Relaxed structures from a DFT study of the aqueous equilibrium [Co(C6H6O7)(H2O)3] ⇌ [Co(C6H5O7)(H2O)3]⁻ + H⁺; ligand, in any protonation state: citrate

They can include metastable forms and fragments. Learned potentials proposed many of the starting structures.

A dissolved species (6 C, 1 Co, 15 H and 12 O atoms, charge -1, quartet), relaxed in B3LYP-D4 in a continuum of water:
34
pbc="F F F"
Co -0.23 -0.359 -1.878
O -0.415 1.212 3.632
C -0.069 0.628 2.356
C 0.917 1.618 1.716
C 1.016 1.459 0.209
O 0.687 0.313 -0.229
O 1.409 2.401 -0.521
C 0.528 -0.774 2.643
C 1.35 -1.493 1.562
O 2.578 -1.246 1.499
O 0.775 -2.369 0.824
C -1.41 0.586 1.546
O -1.726 1.629 0.902
O -2.126 -0.444 1.622
H 0.609 2.647 1.946
H 1.921 1.477 2.146
H -0.295 -1.428 2.964
H 1.205 -0.63 3.498
O 0.93 1.163 -2.923
O -1.33 -1.763 -0.678
O 1.253 -1.967 -1.845
O -0.889 -1.104 -3.734
O -1.836 1.047 -1.714
H -1.211 -2.021 -3.735
H -1.928 -1.281 -0.068
H -1.895 1.321 -0.756
H 0.421 1.714 -3.538
H 2.144 -1.658 -2.069
H -0.986 0.591 4.114
H -1.662 1.864 -2.206
H 1.293 -2.212 -0.883
H -1.57 -0.585 -4.191
H -0.632 -2.09 -0.044
H 1.176 1.757 -2.164

A dissolved species (6 C, 1 Co, 15 H and 12 O atoms, charge -1, quartet), relaxed in B3LYP-D4 in a continuum of water:
34
pbc="F F F"
Co -0.733 -1.348 1.818
O 1.753 1.466 -0.678
C 0.574 1.459 -1.472
C 0.347 0.041 -2.071
C 0.289 -1.014 -0.982
O -0.736 -0.987 -0.224
O 1.24 -1.825 -0.84
C 0.707 2.494 -2.613
C 1.96 2.331 -3.486
O 1.867 2.595 -4.711
O 3.036 1.972 -2.909
C -0.642 1.847 -0.582
O -0.451 1.965 0.672
O -1.742 2.019 -1.148
H 1.167 -0.187 -2.765
H -0.6 0.038 -2.629
H 0.766 3.5 -2.163
H -0.187 2.471 -3.248
O -0.814 -1.697 3.92
O -2.334 -2.758 1.663
O 0.704 -2.882 1.513
O 0.861 0.09 2.024
O -2.002 0.341 2.135
H 0.57 0.867 1.469
H -0.361 -1.027 4.457
H 1.004 -2.65 0.582
H -3.146 -2.528 2.143
H -2.915 0.221 1.831
H 2.487 1.581 -1.337
H 0.338 -3.779 1.47
H -2.614 -2.924 0.748
H -0.455 -2.55 4.213
H -1.622 1.08 1.587
H 1.682 -0.222 1.612

A dissolved species (6 C, 1 Co, 11 H and 10 O atoms, charge -1, quartet), relaxed in B3LYP-D4 in a continuum of water:
28
pbc="F F F"
Co 1.382 -0.491 -0.097
O -2.973 1.791 0.326
C -1.831 0.948 0.149
C -1.694 0.804 -1.393
C -0.661 -0.091 -2.08
O 0.589 0.139 -1.877
O -1.07 -0.942 -2.894
C -2.154 -0.369 0.905
C -0.975 -1.287 1.182
O -0.31 -1.701 0.169
O -0.676 -1.579 2.363
C -0.62 1.691 0.792
O 0.495 1.095 0.902
O -0.83 2.858 1.186
H -2.687 0.492 -1.743
H -1.515 1.821 -1.781
H -2.896 -0.925 0.31
H -2.618 -0.091 1.86
O 2.05 -1.275 1.819
O 3.213 0.62 -0.25
O 2.425 -2.09 -1.09
H -2.609 2.614 0.714
H 1.195 -1.493 2.262
H 2.485 -0.624 2.393
H 3.533 0.737 -1.159
H 3.138 1.519 0.11
H 3.394 -2.04 -1.039
H 2.221 -2.131 -2.038

A dissolved species (6 C, 1 Co, 13 H and 11 O atoms, charge -1, quartet), relaxed in B3LYP-D4 in a continuum of water:
31
pbc="F F F"
Co 0.414 0.551 -1.637
O -1.066 -1.336 3.435
C -0.682 -0.778 2.161
C -1.708 -1.314 1.133
C -1.682 -0.844 -0.313
O -1.384 0.376 -0.57
O -2.004 -1.671 -1.203
C 0.766 -1.27 1.97
C 1.488 -0.859 0.696
O 2.631 -0.341 0.748
O 0.887 -1.097 -0.404
C -0.796 0.77 2.317
O -1.891 1.19 2.76
O 0.207 1.49 2.046
H -2.706 -1.042 1.518
H -1.653 -2.411 1.14
H 1.355 -0.952 2.839
H 0.733 -2.373 1.971
O 0.043 1.977 -3.156
O 0.765 2.259 -0.392
O 2.564 0.532 -1.903
O -0.197 -0.966 -3.039
H -1.874 -0.872 3.711
H 0.001 2.898 -2.853
H -0.749 1.841 -3.702
H 1.691 2.547 -0.39
H 0.567 1.999 0.552
H 2.98 1.4 -2.033
H 2.834 0.236 -0.995
H -0.557 -0.606 -3.865
H -0.979 -1.335 -2.543

A dissolved species (6 C, 1 Co, 9 H and 9 O atoms, charge -1, quartet), relaxed in B3LYP-D4 in a continuum of water:
25
pbc="F F F"
Co -0.495 1.348 1.043
O 0.827 0.302 -0.269
C 0.139 -0.925 -0.555
C 0.369 -1.886 0.619
C 0.062 -1.416 2.045
O 0.109 -2.275 2.944
O -0.199 -0.181 2.29
C 0.705 -1.521 -1.853
C 0.674 -0.556 -3.046
O 0.555 -1.029 -4.199
O 0.809 0.687 -2.785
C -1.383 -0.622 -0.717
O -1.794 0.491 -0.223
O -2.115 -1.447 -1.281
H 1.437 -2.162 0.621
H -0.19 -2.817 0.445
H 0.179 -2.449 -2.107
H 1.763 -1.779 -1.677
O 0.598 3.024 0.564
O -1.75 2.419 2.324
H 0.745 3.702 1.244
H -1.808 2.083 3.233
H 0.913 0.735 -1.178
H -1.599 3.376 2.406
H 1.45 2.898 0.113

A dissolved species (6 C, 1 Co, 9 H and 9 O atoms, charge -1, quartet), relaxed in B3LYP-D4 in a continuum of water:
25
pbc="F F F"
Co -0.751 -1.614 -0.037
O 0.543 -0.082 -0.772
C 0.391 0.987 0.174
C 1.27 0.675 1.392
C 1.128 -0.681 2.092
O 1.732 -0.826 3.17
O 0.441 -1.629 1.559
C 0.838 2.301 -0.486
C 0.121 2.606 -1.809
O -0.219 1.603 -2.522
O -0.059 3.801 -2.134
C -1.109 1.077 0.596
O -1.53 2.109 1.135
O -1.825 0.036 0.365
H 1.134 1.459 2.151
H 2.323 0.735 1.07
H 0.715 3.138 0.211
H 1.914 2.218 -0.716
O -2.191 -3.029 0.486
O -0.426 -2.538 -1.848
H 0.225 0.329 -1.638
H -1.931 -3.964 0.451
H -2.604 -2.907 1.357
H 0.375 -2.298 -2.342
H -0.505 -3.504 -1.906

A dissolved species (6 C, 1 Co, 11 H and 10 O atoms, charge -1, quartet), relaxed in B3LYP-D4 in a continuum of water:
28
pbc="F F F"
Co -0.004 1.753 0.52
O 0.567 -0.367 0.591
C -0.089 -1.153 -0.419
C 0.969 -1.724 -1.405
C 2.033 -0.709 -1.827
O 2.707 -0.196 -0.86
O 2.204 -0.434 -3.03
C -0.825 -2.328 0.236
C -2.045 -2.038 1.115
O -2.72 -3.035 1.472
O -2.325 -0.843 1.443
C -1.074 -0.253 -1.213
O -1.845 -0.787 -2.022
O -1.015 1.015 -1.014
H 1.492 -2.546 -0.89
H 0.456 -2.139 -2.281
H -0.095 -2.873 0.857
H -1.145 -3.031 -0.546
O -0.579 3.755 0.614
O -0.994 1.217 2.219
O 1.883 2.199 -0.128
H 1.531 -0.344 0.342
H -0.84 4.097 1.485
H 0.039 4.408 0.246
H -1.649 1.85 2.553
H -1.5 0.376 1.963
H 2.477 2.727 0.428
H 2.388 1.4 -0.447

A dissolved species (6 C, 1 Co, 11 H and 10 O atoms, charge -1, quartet), relaxed in B3LYP-D4 in a continuum of water:
28
pbc="F F F"
Co -0.367 1.733 0.544
O 0.57 -0.16 0.329
C -0.136 -1.002 -0.596
C 0.897 -1.819 -1.387
C 1.991 -0.962 -2.044
O 2.431 0.033 -1.361
O 2.423 -1.284 -3.17
C -1.131 -1.882 0.203
C -0.543 -2.352 1.539
O -0.736 -1.602 2.552
O 0.092 -3.431 1.575
C -1.001 -0.116 -1.535
O -1.428 -0.586 -2.599
O -1.274 1.064 -1.107
H 1.402 -2.507 -0.69
H 0.392 -2.426 -2.147
H -1.409 -2.746 -0.415
H -2.038 -1.298 0.412
O -1.089 3.633 0.947
O -1.265 0.9 2.166
O 1.341 2.503 -0.377
H 1.452 0.013 -0.133
H -1.607 3.754 1.76
H -0.465 4.377 0.911
H -1.079 -0.091 2.339
H -1.266 1.362 3.018
H 1.96 3.064 0.116
H 1.879 1.83 -0.847

A dissolved species (6 C, 1 Co, 11 H and 10 O atoms, charge -1, quartet), relaxed in B3LYP-D4 in a continuum of water:
28
pbc="F F F"
Co -0.014 1.725 0.617
O 0.537 -0.413 0.572
C -0.138 -1.127 -0.482
C 0.901 -1.618 -1.529
C 1.938 -0.556 -1.902
O 2.657 -0.133 -0.924
O 2.042 -0.16 -3.079
C -0.858 -2.339 0.113
C -1.969 -2.08 1.136
O -2.359 -0.889 1.351
O -2.458 -3.092 1.696
C -1.133 -0.174 -1.196
O -1.927 -0.648 -2.018
O -1.046 1.082 -0.932
H 1.447 -2.465 -1.084
H 0.371 -1.978 -2.418
H -0.104 -2.986 0.588
H -1.301 -2.931 -0.702
O -0.553 3.735 0.721
O -1.135 1.203 2.264
O 1.969 2.096 0.28
H 1.498 -0.396 0.323
H -0.784 4.072 1.603
H 0.064 4.383 0.343
H -1.583 0.342 1.988
H -0.636 1.006 3.072
H 2.392 1.387 -0.282
H 2.181 2.955 -0.12

A dissolved species (6 C, 1 Co, 11 H and 10 O atoms, charge -1, quartet), relaxed in B3LYP-D4 in a continuum of water:
28
pbc="F F F"
Co 0.316 1.146 0.916
O -0.867 -0.077 -0.338
C -0.037 -1.194 -0.703
C -0.07 -2.211 0.444
C 0.353 -1.758 1.846
O 0.467 -0.513 2.12
O 0.539 -2.655 2.695
C -0.599 -1.816 -1.991
C -0.758 -0.818 -3.147
O -0.634 -1.233 -4.322
O -1.048 0.385 -2.833
C 1.426 -0.696 -0.926
O 1.726 0.436 -0.413
O 2.217 -1.418 -1.557
H -1.107 -2.576 0.54
H 0.541 -3.084 0.172
H 0.024 -2.661 -2.308
H -1.604 -2.212 -1.768
O 1.695 2.235 2.133
O 0.109 2.908 -0.309
O -1.352 1.86 2.056
H -1.202 2.653 2.595
H 1.438 2.342 3.063
H -0.146 2.708 -1.224
H -1.067 0.361 -1.227
H -1.721 1.199 2.664
H -0.54 3.56 0.002
H 1.902 3.13 1.819

A dissolved species (6 C, 1 Co, 15 H and 12 O atoms, charge -1, quartet), relaxed in B3LYP-D4 in a continuum of water:
34
pbc="F F F"
Co -0.451 -0.345 -1.827
O -0.004 1.479 3.603
C 0.156 0.791 2.341
C 1.237 1.581 1.586
C 1.195 1.337 0.088
O 0.654 0.242 -0.259
O 1.677 2.168 -0.722
C 0.546 -0.675 2.666
C 1.178 -1.557 1.577
O 2.423 -1.5 1.43
O 0.434 -2.367 0.922
C -1.228 0.928 1.619
O -1.424 1.984 0.948
O -2.085 0.024 1.784
H 1.112 2.655 1.776
H 2.236 1.299 1.957
H -0.347 -1.177 3.064
H 1.289 -0.604 3.473
O -1.662 -1.508 -0.479
O 0.785 0.989 -3.026
O -1.807 1.286 -1.62
O -1.388 -1.068 -3.564
O 0.861 -2.091 -1.787
H -1.275 -0.536 -4.369
H 1.499 0.539 -3.504
H 0.866 -2.348 -0.827
H -0.972 -1.919 0.114
H -1.595 2.04 -2.191
H -0.632 0.982 4.151
H 0.539 -2.871 -2.264
H -1.745 1.628 -0.685
H -1.186 -1.982 -3.823
H 1.233 1.51 -2.304
H -2.119 -0.912 0.152

A dissolved species (6 C, 1 Co, 13 H and 11 O atoms, charge -1, quartet), relaxed in B3LYP-D4 in a continuum of water:
31
pbc="F F F"
Co 0.097 1.48 1.078
O 0.244 -1.614 -3.056
C 0.114 -1.358 -1.665
C 1.551 -1.433 -1.07
C 1.632 -0.881 0.346
O 1.78 0.387 0.463
O 1.489 -1.652 1.324
C -0.817 -2.405 -1.029
C -2.24 -2.388 -1.602
O -3.185 -2.75 -0.857
O -2.373 -2.033 -2.816
C -0.418 0.08 -1.416
O -0.955 0.289 -0.275
O -0.227 0.966 -2.276
H 2.206 -0.842 -1.725
H 1.869 -2.485 -1.091
H -0.857 -2.289 0.06
H -0.391 -3.401 -1.237
O 1.216 2.792 2.343
O -1.644 2.5 1.74
O 0.384 2.919 -0.498
O -0.225 0.014 2.612
H -0.687 -1.761 -3.352
H 2.174 2.765 2.188
H 1.107 2.632 3.294
H -1.48 3.294 2.276
H -2.26 1.959 2.26
H 0.173 2.391 -1.311
H 1.301 3.215 -0.607
H 0.423 -0.703 2.392
H 0 0.315 3.506

A dissolved species with 12 outer waters (6 C, 1 Co, 35 H and 22 O atoms, charge -1, quartet), relaxed in B3LYP-D4 in a continuum of water:
64
pbc="F F F"
Co 0.741 0.017 0.113
O -0.716 1.091 1.229
C -1.94 1.081 0.476
C -2.803 2.284 0.902
C -2.077 3.614 0.702
O -2.673 4.582 0.178
O -0.861 3.65 1.096
C -2.672 -0.229 0.778
C -1.911 -1.535 0.58
O -0.687 -1.541 0.237
O -2.553 -2.597 0.794
C -1.619 1.171 -1.046
O -0.417 0.872 -1.395
O -2.512 1.495 -1.837
H -3.753 2.278 0.356
H -3.024 2.177 1.976
H -3.593 -0.284 0.179
H -2.99 -0.211 1.833
O 2.17 1.627 0.161
O 1.765 -0.923 1.737
O 1.958 -1.008 -1.295
H 1.138 -1.355 2.383
H 2.676 1.633 1.011
H 2.534 -1.682 -0.873
H -0.488 2.064 1.32
H 1.843 2.551 0
H 2.549 -0.382 -1.772
H 2.32 -1.66 1.385
O 0.564 -3.914 -0.334
H 0.079 -3.084 -0.098
H 0.554 -3.908 -1.321
O 0.457 -3.62 -3.092
H 1.351 -3.591 -3.465
H 0.109 -2.701 -3.197
O -0.888 6.381 -0.976
H -0.058 5.875 -0.992
H -1.523 5.771 -0.529
O 1.226 4.073 -0.571
H 0.399 3.983 -0.038
H 1.027 3.697 -1.459
O -0.655 -1.113 -3.383
H -0.495 -0.685 -4.237
H -0.507 -0.407 -2.716
O 0.076 -2.122 3.433
H 0.492 -2.389 4.266
H -0.249 -2.963 3.021
O -0.935 -4.341 2.15
H -0.282 -4.581 1.469
H -1.584 -3.796 1.64
O 3.299 1.192 2.594
H 4.242 0.972 2.606
H 2.833 0.333 2.46
O 0.954 2.653 -2.993
H 1.844 2.251 -2.944
H 0.389 1.991 -2.533
O 2.956 -2.946 0.359
H 3.686 -3.574 0.457
H 2.138 -3.469 0.132
O -5.096 -2.577 1.81
H -4.181 -2.579 1.434
H -5.325 -3.513 1.902
O 3.306 1.183 -2.286
H 3.133 1.453 -1.354
H 4.259 1.281 -2.425
